Relaxed structures: GaAs0.4375P0.4375Sb0.125/In0.875Ga0.125P on GaAs(001)

Each layer is strained to the substrate's lattice, and an alloy is one quasirandom cell.

Bulk GaAs0.4375P0.4375Sb0.125, strained in its (001) plane (7 As, 16 Ga, 7 P and 2 Sb atoms), relaxed in r2SCAN+rVV10:
32
Lattice="7.9917 0 0 0 7.9917 0 0 0 11.1546" pbc="T T T"
Ga 4.119 4.05 0.634
Ga 4.058 7.945 0.699
Ga 7.933 0.078 0.825
Ga 7.833 3.901 0.759
P 5.963 0.003 2.143
Sb 2.013 3.995 2.124
P 5.946 3.995 2.142
As 2.028 7.991 2.141
Ga 5.925 1.995 3.467
Ga 5.987 6 3.491
Ga 2.069 1.923 3.618
Ga 1.994 6.065 3.641
P 4.036 1.991 4.898
As 7.96 1.991 4.892
P 4.026 6.003 4.89
P 7.954 6.004 4.893
Ga 4.025 0.011 6.19
Ga 4.046 3.987 6.21
Ga 7.941 4.051 6.271
Ga 7.972 7.941 6.259
As 2.032 0 7.623
As 5.967 0 7.623
As 2.027 3.998 7.62
P 5.965 3.998 7.614
Ga 5.984 2.03 8.98
Ga 2.151 5.991 9.037
Ga 5.875 5.961 8.953
Ga 2.002 2.002 9.062
As 4.032 1.994 10.446
As 7.948 1.982 10.444
P 4.052 6.003 10.439
Sb 7.971 5.998 10.445

A superlattice of the two layers (9 As, 27 Ga, 21 In, 36 P and 3 Sb atoms), relaxed in r2SCAN:
96
Lattice="7.9917 0 0 0 7.9917 0 0 0 34.7809" pbc="T T T"
Ga 7.944 0.002 0.737
Ga 4.128 4.007 0.692
Ga 7.854 3.991 0.684
Ga 4.047 7.985 0.765
Sb 1.995 4.004 2.129
P 5.993 4.002 2.133
As 1.996 7.979 2.145
P 6.001 7.987 2.127
Ga 5.972 1.993 3.45
Ga 5.997 6.001 3.487
Ga 2.04 1.921 3.608
Ga 1.996 6.065 3.652
P 4.042 1.991 4.856
As 7.963 1.991 4.917
P 4.035 6.004 4.888
P 7.956 6.003 4.901
Ga 4.03 0.02 6.179
Ga 4.051 3.98 6.2
Ga 7.941 4.052 6.279
Ga 7.974 7.937 6.266
As 2.038 0 7.621
As 5.967 0.003 7.623
As 2.031 3.997 7.622
P 5.966 3.996 7.619
Ga 5.989 2.028 8.988
Ga 2.151 5.994 9.039
Ga 5.878 5.963 8.955
Ga 2.001 1.999 9.063
As 4.032 1.992 10.443
P 4.053 6.005 10.434
As 7.95 1.972 10.463
Sb 7.971 6.003 10.464
Ga 4.113 4.051 11.776
Ga 4.057 7.944 11.849
Ga 7.83 3.896 11.928
Ga 7.929 0.077 12.026
As 2.056 0.001 13.316
P 5.93 0.003 13.328
Sb 2.02 3.994 13.282
P 5.929 3.994 13.293
Ga 5.884 2.012 14.642
Ga 5.957 5.982 14.667
Ga 2.111 1.93 14.791
Ga 2.009 6.061 14.809
As 7.96 1.98 15.967
P 7.949 6.017 15.998
P 4.035 2.069 16.146
P 4.016 5.918 16.104
Ga 4.002 4.004 17.544
In 7.985 4.026 17.549
In 4.025 7.979 17.589
In 7.953 7.967 17.592
P 2.097 3.993 18.974
P 5.892 4.003 18.98
P 1.993 0.006 19.078
P 5.99 7.987 19.135
In 2.011 2.023 20.596
In 5.976 2.038 20.583
In 2.015 5.971 20.564
In 5.971 5.955 20.589
P 4.009 2.004 22.148
P 7.973 2.012 22.125
P 0.001 5.977 22.089
P 3.989 5.988 22.121
In 4.017 4.013 23.664
In 7.965 4.013 23.658
In 4.017 7.975 23.659
In 7.962 7.971 23.655
P 1.995 3.995 25.136
P 2.003 0.004 25.159
P 5.99 4.092 25.241
P 5.977 7.89 25.263
In 2.022 2.017 26.671
In 5.972 2.01 26.681
In 2.015 5.978 26.667
Ga 5.974 5.973 26.68
P 4.084 5.897 28.147
P 7.896 5.988 28.058
P 0.009 1.999 28.155
P 3.99 2.099 28.25
Ga 4.011 4.02 29.631
In 7.981 4.019 29.64
In 0.001 7.965 29.623
In 3.991 7.967 29.623
P 5.993 -0.001 31.122
P 2.1 4.023 31.062
P 5.892 4.001 31.071
P 1.995 7.973 31.165
In 2.021 2.028 32.65
In 5.969 1.999 32.616
In 5.983 5.998 32.618
In 2.014 5.969 32.69
P 4.024 1.986 34.216
P 7.963 1.999 34.17
P 4.036 6.011 34.21
P 7.956 5.992 34.188
